Relaxed structures: P63/mmc Ta2GaC(0001) on P63/mmc V2AlC(0001)

12 cells of Ta2GaC(0001) on 13 of V2AlC(0001), with [1-100] along [7-5-20]; the film is strained by −3.2% and −3.2% in the plane and +2.8% along its normal. The learned potential PET-MAD placed the film on the substrate, for up to three pairs of terminations. DFT then relaxed up to 6 Å on each side of the interface, with the rest of the substrate held and the rest of the film rigid, and the same atoms of each slab alone.

The interface (26 Al, 50 C, 24 Ga, 48 Ta and 52 V atoms), relaxed in r2SCAN+rVV10:
200
Lattice="-2.8797 9.9757 0 -7.1993 -7.4818 0 0 0 38.4" pbc="T T F"
Al -7.198 -5.815 6.624
Al -5.758 -3.321 6.624
Al -7.198 -0.827 6.624
Al -4.318 -0.827 6.624
Al -1.438 -0.827 6.624
Al -8.638 1.667 6.624
Al -5.758 1.667 6.624
Al -2.878 1.667 6.624
Al -7.198 4.161 6.624
Al -4.318 4.161 6.624
Al -1.438 4.161 6.624
Al -5.758 6.655 6.624
Al -2.878 6.655 6.624
V -7.199 -4.155 8.828
V -4.319 -4.155 8.828
V -8.639 -1.661 8.828
V -5.759 -1.661 8.828
V -2.879 -1.661 8.828
V -7.199 0.833 8.828
V -4.319 0.833 8.828
V -1.439 0.833 8.828
V -8.639 3.327 8.828
V -5.759 3.327 8.828
V -2.879 3.327 8.828
V -4.319 5.821 8.828
V -2.879 8.315 8.828
C -7.199 -7.478 9.951
C -5.759 -4.984 9.951
C -7.199 -2.49 9.951
C -4.319 -2.49 9.951
C -8.639 0.003 9.951
C -5.759 0.003 9.951
C -2.88 0.004 9.951
C -7.199 2.497 9.951
C -4.319 2.497 9.951
C -1.44 2.497 9.951
C -5.759 4.991 9.951
C -2.88 4.991 9.951
C -4.319 7.485 9.951
V -7.199 -5.816 11.084
V -5.759 -3.323 11.084
V -7.199 -0.829 11.084
V -4.319 -0.829 11.084
V -1.44 -0.829 11.084
V -8.639 1.665 11.084
V -5.759 1.665 11.084
V -2.879 1.665 11.084
V -7.199 4.159 11.084
V -4.319 4.159 11.084
V -1.44 4.159 11.084
V -5.759 6.653 11.084
V -2.879 6.653 11.084
Al -7.199 -4.157 13.232
Al -4.32 -4.157 13.232
Al -8.639 -1.663 13.232
Al -5.76 -1.663 13.232
Al -2.88 -1.663 13.232
Al -7.199 0.831 13.232
Al -4.32 0.831 13.232
Al -1.44 0.831 13.232
Al -8.639 3.325 13.232
Al -5.76 3.325 13.232
Al -2.88 3.325 13.232
Al -4.32 5.819 13.232
Al -2.88 8.313 13.232
V -7.183 -5.827 15.405
V -5.763 -3.302 15.407
V -7.195 -0.852 15.386
V -4.317 -0.798 15.372
V -1.416 -0.824 15.371
V -8.626 1.64 15.381
V -5.76 1.667 15.375
V -2.86 1.694 15.38
V -1.452 4.148 15.405
V -7.228 4.164 15.383
V -4.342 4.156 15.376
V -2.893 6.621 15.377
V -5.785 6.67 15.376
C -5.763 -4.985 16.541
C -7.208 -2.498 16.545
C -4.319 -2.419 16.524
C -8.621 -0.069 16.487
C -5.737 0.025 16.496
C -2.837 0.065 16.473
C -10.024 2.435 16.527
C -7.2 2.462 16.49
C -4.345 2.511 16.489
C -1.427 2.492 16.542
C -5.836 4.995 16.48
C -2.952 4.958 16.528
C -4.347 7.476 16.503
V -2.85 -1.527 17.598
V -7.204 0.769 17.639
V -4.269 0.877 17.628
V -5.815 3.342 17.625
V -4.46 5.798 17.618
V -2.845 8.171 17.601
V -7.196 -4.158 17.681
V -4.38 -4.055 17.663
V -8.706 -1.766 17.663
V -5.786 -1.595 17.677
V -1.316 0.825 17.65
V -8.579 3.298 17.676
V -2.915 3.276 17.683
Ta -6.695 -5.788 20.038
Ta -5.918 -2.949 20.034
Ta -8.03 -0.762 20.034
Ta -5.22 -0.019 20.046
Ta -2.421 0.856 20.039
Ta -1.586 3.781 20.034
Ta -6.616 4.919 20.037
Ta -3.077 -2.181 20.059
Ta -7.373 2.113 20.061
Ta -4.475 2.918 20.054
Ta -3.653 5.846 20.058
Ta -3.093 8.843 20.058
C -5.436 -4.59 21.322
C -7.587 -2.465 21.314
C -4.723 -1.678 21.329
C -1.892 -0.831 21.313
C -1.163 2.091 21.32
C -9.055 2.524 21.346
C -3.272 4.17 21.34
C -5.411 6.208 21.328
C -2.545 7.129 21.319
C -6.877 0.446 21.365
C -4.033 1.249 21.368
C -6.154 3.321 21.377
Ta -7.131 -4.145 22.604
Ta -4.24 -3.336 22.613
Ta -6.398 -1.246 22.615
Ta -3.532 -0.42 22.617
Ta -0.672 0.431 22.614
Ta -8.573 0.852 22.62
Ta -5.688 1.67 22.631
Ta -2.808 2.511 22.619
Ta -7.858 3.753 22.624
Ta -4.951 4.585 22.623
Ta -2.07 5.43 22.613
Ta -4.241 7.493 22.616
Ga -6.64 -5.811 24.827
Ga -5.92 -2.901 24.827
Ga -3.04 -2.07 24.827
Ga -8.08 -0.823 24.827
Ga -5.2 0.008 24.827
Ga -2.32 0.84 24.827
Ga -7.36 2.087 24.827
Ga -4.48 2.918 24.827
Ga -1.601 3.749 24.827
Ga -6.64 4.996 24.827
Ga -3.76 5.827 24.827
Ga -3.04 8.737 24.827
Ta -7.123 -4.147 27.021
Ta -4.244 -3.316 27.021
Ta -6.403 -1.238 27.021
Ta -3.524 -0.407 27.021
Ta -0.644 0.425 27.021
Ta -8.563 0.84 27.021
Ta -5.683 1.672 27.021
Ta -2.804 2.503 27.021
Ta -7.843 3.75 27.021
Ta -4.963 4.581 27.021
Ta -2.084 5.412 27.021
Ta -4.244 7.491 27.021
C -5.442 -4.566 28.321
C -7.602 -2.488 28.321
C -4.722 -1.656 28.321
C -1.843 -0.825 28.321
C -6.882 0.422 28.321
C -4.002 1.253 28.321
C -1.123 2.084 28.321
C -9.042 2.5 28.321
C -6.162 3.331 28.321
C -3.282 4.163 28.321
C -5.442 6.241 28.321
C -2.562 7.072 28.321
Ta -6.643 -5.813 29.605
Ta -5.923 -2.904 29.605
Ta -3.044 -2.072 29.605
Ta -8.083 -0.826 29.605
Ta -5.204 0.006 29.605
Ta -2.324 0.837 29.605
Ta -7.363 2.084 29.605
Ta -4.484 2.915 29.605
Ta -1.604 3.747 29.605
Ta -6.643 4.994 29.605
Ta -3.764 5.825 29.605
Ta -3.044 8.735 29.605
Ga -7.117 -4.152 31.804
Ga -4.237 -3.321 31.804
Ga -6.397 -1.243 31.804
Ga -3.517 -0.411 31.804
Ga -0.637 0.42 31.804
Ga -8.557 0.835 31.804
Ga -5.677 1.667 31.804
Ga -2.797 2.498 31.804
Ga -7.837 3.745 31.804
Ga -4.957 4.576 31.804
Ga -2.077 5.408 31.804
Ga -4.237 7.486 31.804

The strained slab of P63/mmc Ta2GaC(0001) alone (24 C, 24 Ga and 48 Ta atoms), relaxed in r2SCAN+rVV10:
96
Lattice="-2.8797 9.9757 0 -7.1993 -7.4818 0 0 0 25.6" pbc="T T F"
Ta -6.686 -5.809 6.972
Ta -5.966 -2.9 6.972
Ta -3.087 -2.068 6.972
Ta -8.126 -0.821 6.972
Ta -5.246 0.01 6.972
Ta -2.366 0.841 6.972
Ta -7.406 2.088 6.972
Ta -4.526 2.92 6.972
Ta -1.647 3.751 6.972
Ta -6.686 4.998 6.972
Ta -3.806 5.829 6.972
Ta -3.087 8.739 6.972
C -5.475 -4.565 8.205
C -7.635 -2.487 8.205
C -4.755 -1.655 8.205
C -1.876 -0.824 8.205
C -6.915 0.423 8.205
C -4.035 1.254 8.205
C -1.156 2.086 8.205
C -9.075 2.501 8.205
C -6.195 3.332 8.205
C -3.316 4.164 8.205
C -5.475 6.242 8.205
C -2.596 7.073 8.205
Ta -7.151 -4.15 9.491
Ta -4.271 -3.319 9.491
Ta -6.431 -1.241 9.491
Ta -3.552 -0.409 9.491
Ta -0.672 0.422 9.491
Ta -8.591 0.838 9.491
Ta -5.711 1.669 9.491
Ta -2.832 2.5 9.491
Ta -7.871 3.747 9.491
Ta -4.991 4.578 9.491
Ta -2.112 5.41 9.491
Ta -4.271 7.488 9.491
Ga -6.667 -5.814 11.707
Ga -5.947 -2.905 11.707
Ga -3.067 -2.073 11.707
Ga -8.107 -0.826 11.707
Ga -5.227 0.005 11.707
Ga -2.347 0.836 11.707
Ga -7.386 2.083 11.707
Ga -4.507 2.914 11.707
Ga -1.627 3.746 11.707
Ga -6.667 4.993 11.707
Ga -3.787 5.824 11.707
Ga -3.067 8.734 11.707
Ta -7.15 -4.151 13.901
Ta -4.27 -3.32 13.901
Ta -6.43 -1.242 13.901
Ta -3.55 -0.41 13.901
Ta -0.67 0.421 13.901
Ta -8.59 0.837 13.901
Ta -5.71 1.668 13.901
Ta -2.83 2.499 13.901
Ta -7.87 3.746 13.901
Ta -4.99 4.578 13.901
Ta -2.11 5.409 13.901
Ta -4.27 7.487 13.901
C -5.469 -4.569 15.201
C -7.629 -2.491 15.201
C -4.749 -1.66 15.201
C -1.869 -0.829 15.201
C -6.909 0.418 15.201
C -4.029 1.25 15.201
C -1.149 2.081 15.201
C -9.068 2.497 15.201
C -6.189 3.328 15.201
C -3.309 4.159 15.201
C -5.469 6.237 15.201
C -2.589 7.069 15.201
Ta -6.67 -5.817 16.485
Ta -5.95 -2.907 16.485
Ta -3.07 -2.076 16.485
Ta -8.11 -0.829 16.485
Ta -5.23 0.002 16.485
Ta -2.35 0.834 16.485
Ta -7.39 2.081 16.485
Ta -4.51 2.912 16.485
Ta -1.631 3.743 16.485
Ta -6.67 4.99 16.485
Ta -3.79 5.821 16.485
Ta -3.07 8.731 16.485
Ga -7.144 -4.156 18.684
Ga -4.264 -3.325 18.684
Ga -6.424 -1.246 18.684
Ga -3.544 -0.415 18.684
Ga -0.664 0.416 18.684
Ga -8.583 0.832 18.684
Ga -5.704 1.663 18.684
Ga -2.824 2.494 18.684
Ga -7.863 3.741 18.684
Ga -4.984 4.573 18.684
Ga -2.104 5.404 18.684
Ga -4.264 7.482 18.684

The interface (26 Al, 50 C, 24 Ga, 48 Ta and 52 V atoms), relaxed in r2SCAN+rVV10:
200
Lattice="-2.8797 9.9757 0 -7.1993 -7.4818 0 0 0 38.4" pbc="T T F"
Al -7.198 -5.815 6.716
Al -5.758 -3.321 6.716
Al -7.198 -0.827 6.716
Al -4.318 -0.827 6.716
Al -1.438 -0.827 6.716
Al -8.638 1.667 6.716
Al -5.758 1.667 6.716
Al -2.878 1.667 6.716
Al -7.198 4.161 6.716
Al -4.318 4.161 6.716
Al -1.438 4.161 6.716
Al -5.758 6.655 6.716
Al -2.878 6.655 6.716
V -7.199 -4.155 8.92
V -4.319 -4.155 8.92
V -8.639 -1.661 8.92
V -5.759 -1.661 8.92
V -2.879 -1.661 8.92
V -7.199 0.833 8.92
V -4.319 0.833 8.92
V -1.439 0.833 8.92
V -8.639 3.327 8.92
V -5.759 3.327 8.92
V -2.879 3.327 8.92
V -4.319 5.821 8.92
V -2.879 8.315 8.92
C -7.199 -7.478 10.044
C -5.759 -4.984 10.044
C -7.199 -2.49 10.044
C -4.319 -2.49 10.044
C -8.639 0.003 10.044
C -5.759 0.003 10.044
C -2.88 0.004 10.044
C -7.199 2.497 10.044
C -4.319 2.497 10.044
C -1.44 2.497 10.044
C -5.759 4.991 10.044
C -2.88 4.991 10.044
C -4.319 7.485 10.044
V -7.199 -5.816 11.176
V -5.759 -3.323 11.176
V -7.199 -0.829 11.176
V -4.319 -0.829 11.176
V -1.44 -0.829 11.176
V -8.639 1.665 11.176
V -5.759 1.665 11.176
V -2.879 1.665 11.176
V -7.199 4.159 11.176
V -4.319 4.159 11.176
V -1.44 4.159 11.176
V -5.759 6.653 11.176
V -2.879 6.653 11.176
Al -7.199 -4.157 13.324
Al -4.32 -4.157 13.324
Al -8.639 -1.663 13.324
Al -5.76 -1.663 13.324
Al -2.88 -1.663 13.324
Al -7.199 0.831 13.324
Al -4.32 0.831 13.324
Al -1.44 0.831 13.324
Al -8.639 3.325 13.324
Al -5.76 3.325 13.324
Al -2.88 3.325 13.324
Al -4.32 5.819 13.324
Al -2.88 8.313 13.324
V -7.204 -5.807 15.488
V -5.738 -3.324 15.489
V -7.174 -0.829 15.47
V -4.303 -0.824 15.497
V -1.449 -0.807 15.474
V -5.767 1.65 15.495
V -8.65 1.665 15.473
V -2.892 1.678 15.492
V -7.21 4.146 15.493
V -4.337 4.141 15.473
V -1.433 4.163 15.462
V -5.755 6.645 15.48
V -2.88 6.655 15.451
C -2.875 4.99 16.541
C -7.183 -2.476 16.595
C -4.27 -2.506 16.619
C -8.651 -0.004 16.561
C -5.742 -0.024 16.625
C -2.867 0.027 16.626
C -0.03 -0.002 16.605
C -7.238 2.456 16.619
C -4.35 2.495 16.626
C -1.454 2.542 16.606
C -5.746 4.966 16.61
C -4.316 7.473 16.56
C -5.753 -4.993 16.653
V -4.272 -4.174 17.727
V -7.197 -4.12 17.702
V -8.642 -1.651 17.659
V -5.695 -1.704 17.731
V -2.81 -1.635 17.721
V -7.218 0.751 17.717
V -1.444 0.915 17.729
V -8.682 3.284 17.728
V -5.831 3.283 17.73
V -2.93 3.375 17.71
V -4.28 5.801 17.686
V -2.909 8.299 17.685
V -4.322 0.833 17.758
Ga -5.547 -3.384 19.848
Ga -7.114 -1.258 19.821
Ga -8.647 0.92 19.841
Ga -2.288 4.759 19.832
Ga -4.918 7.066 19.84
Ga -7.309 -5.482 19.862
Ga -4.113 -0.846 19.869
Ga -1.101 -0.44 19.852
Ga -5.865 1.485 19.861
Ga -2.992 1.878 19.87
Ga -7.443 4.022 19.857
Ga -4.86 4.263 19.851
Ta -7.927 -2.881 22.094
Ta -2.256 -1.265 22.122
Ta -7.239 0.101 22.125
Ta -4.35 0.855 22.118
Ta -9.408 2.136 22.125
Ta -6.469 2.964 22.147
Ta -3.564 3.737 22.125
Ta -5.823 5.825 22.105
Ta -2.912 6.685 22.068
Ta -5.798 -4.955 22.166
Ta -5.126 -2.028 22.153
Ta -1.466 1.635 22.163
C -8.431 -1.218 23.341
C -4.104 5.434 23.333
C -6.986 -6.207 23.445
C -6.276 -3.3 23.432
C -3.421 -2.492 23.4
C -5.561 -0.372 23.411
C -2.675 0.418 23.414
C -7.714 1.726 23.404
C -4.808 2.523 23.407
C -1.913 3.339 23.401
C -6.993 4.6 23.43
C -3.392 8.334 23.35
Ta -7.466 -4.543 24.697
Ta -4.581 -3.716 24.694
Ta -6.761 -1.626 24.681
Ta -3.871 -0.813 24.689
Ta -0.988 0.003 24.684
Ta -8.907 0.436 24.658
Ta -6.022 1.275 24.686
Ta -3.14 2.1 24.686
Ta -8.181 3.348 24.696
Ta -5.283 4.191 24.67
Ta -2.422 5.022 24.652
Ta -4.578 7.086 24.655
Ga -5.789 -4.963 26.881
Ga -7.948 -2.884 26.881
Ga -5.069 -2.053 26.881
Ga -2.189 -1.222 26.881
Ga -7.229 0.025 26.881
Ga -4.349 0.857 26.881
Ga -1.469 1.688 26.881
Ga -9.388 2.104 26.881
Ga -6.509 2.935 26.881
Ga -3.629 3.766 26.881
Ga -5.789 5.845 26.881
Ga -2.909 6.676 26.881
Ta -7.472 -4.547 29.064
Ta -4.592 -3.716 29.064
Ta -6.752 -1.638 29.064
Ta -3.873 -0.806 29.064
Ta -0.993 0.025 29.064
Ta -8.912 0.441 29.064
Ta -6.032 1.272 29.064
Ta -3.152 2.103 29.064
Ta -8.192 3.35 29.064
Ta -5.312 4.181 29.064
Ta -2.433 5.013 29.064
Ta -4.592 7.091 29.064
C -6.992 -6.212 30.374
C -6.272 -3.302 30.374
C -3.392 -2.471 30.374
C -8.432 -1.224 30.374
C -5.552 -0.393 30.374
C -2.672 0.439 30.374
C -7.712 1.686 30.374
C -4.832 2.517 30.374
C -1.952 3.348 30.374
C -6.992 4.595 30.374
C -4.112 5.426 30.374
C -3.392 8.336 30.374
Ta -5.795 -4.964 31.673
Ta -7.954 -2.886 31.673
Ta -5.075 -2.054 31.673
Ta -2.195 -1.223 31.673
Ta -7.234 0.024 31.673
Ta -4.355 0.855 31.673
Ta -1.475 1.687 31.673
Ta -9.394 2.102 31.673
Ta -6.514 2.934 31.673
Ta -3.635 3.765 31.673
Ta -5.795 5.843 31.673
Ta -2.915 6.674 31.673

The strained slab of P63/mmc Ta2GaC(0001) alone (24 C, 24 Ga and 48 Ta atoms), relaxed in r2SCAN+rVV10:
96
Lattice="-2.8797 9.9757 0 -7.1993 -7.4818 0 0 0 25.6" pbc="T T F"
Ga -7.495 -4.555 6.898
Ga -4.613 -3.727 6.898
Ga -6.771 -1.646 6.898
Ga -3.893 -0.815 6.899
Ga -1.013 0.017 6.898
Ga -8.934 0.431 6.898
Ga -6.054 1.264 6.899
Ga -3.176 2.094 6.899
Ga -8.213 3.342 6.898
Ga -5.332 4.172 6.899
Ga -2.452 5.004 6.899
Ga -4.614 7.083 6.898
Ta -5.797 -4.975 9.138
Ta -7.957 -2.896 9.138
Ta -5.077 -2.065 9.138
Ta -2.197 -1.234 9.138
Ta -7.237 0.013 9.138
Ta -4.357 0.844 9.138
Ta -1.477 1.676 9.138
Ta -9.396 2.091 9.138
Ta -6.517 2.923 9.138
Ta -3.637 3.754 9.138
Ta -5.797 5.832 9.138
Ta -2.917 6.663 9.138
C -6.992 -6.223 10.415
C -6.272 -3.313 10.415
C -3.393 -2.482 10.415
C -8.432 -1.235 10.415
C -5.553 -0.404 10.415
C -2.673 0.427 10.415
C -7.712 1.674 10.415
C -4.832 2.506 10.415
C -1.953 3.337 10.415
C -6.992 4.584 10.415
C -4.113 5.415 10.415
C -3.393 8.325 10.415
Ta -7.465 -4.562 11.699
Ta -4.585 -3.731 11.699
Ta -6.745 -1.653 11.699
Ta -3.865 -0.821 11.699
Ta -0.986 0.01 11.699
Ta -8.905 0.426 11.699
Ta -6.025 1.257 11.699
Ta -3.146 2.088 11.699
Ta -8.185 3.335 11.699
Ta -5.305 4.167 11.699
Ta -2.426 4.998 11.699
Ta -4.585 7.076 11.699
Ga -5.793 -4.976 13.896
Ga -7.953 -2.897 13.896
Ga -5.073 -2.066 13.896
Ga -2.193 -1.235 13.896
Ga -7.233 0.012 13.896
Ga -4.353 0.844 13.896
Ga -1.473 1.675 13.896
Ga -9.393 2.091 13.896
Ga -6.513 2.922 13.896
Ga -3.633 3.753 13.896
Ga -5.793 5.831 13.896
Ga -2.913 6.663 13.896
Ta -7.476 -4.56 16.08
Ta -4.597 -3.729 16.08
Ta -6.757 -1.651 16.08
Ta -3.877 -0.819 16.08
Ta -0.997 0.012 16.08
Ta -8.916 0.428 16.08
Ta -6.037 1.259 16.08
Ta -3.157 2.09 16.08
Ta -8.197 3.337 16.08
Ta -5.317 4.168 16.08
Ta -2.437 5 16.08
Ta -4.597 7.078 16.08
C -6.996 -6.225 17.389
C -6.276 -3.315 17.389
C -3.397 -2.484 17.389
C -8.436 -1.237 17.389
C -5.556 -0.406 17.389
C -2.677 0.426 17.389
C -7.716 1.673 17.389
C -4.837 2.504 17.389
C -1.957 3.335 17.389
C -6.996 4.582 17.389
C -4.117 5.413 17.389
C -3.397 8.323 17.389
Ta -5.799 -4.977 18.688
Ta -7.959 -2.898 18.688
Ta -5.079 -2.067 18.688
Ta -2.199 -1.236 18.688
Ta -7.239 0.011 18.688
Ta -4.359 0.842 18.688
Ta -1.479 1.674 18.688
Ta -9.399 2.089 18.688
Ta -6.519 2.921 18.688
Ta -3.639 3.752 18.688
Ta -5.799 5.83 18.688
Ta -2.919 6.661 18.688
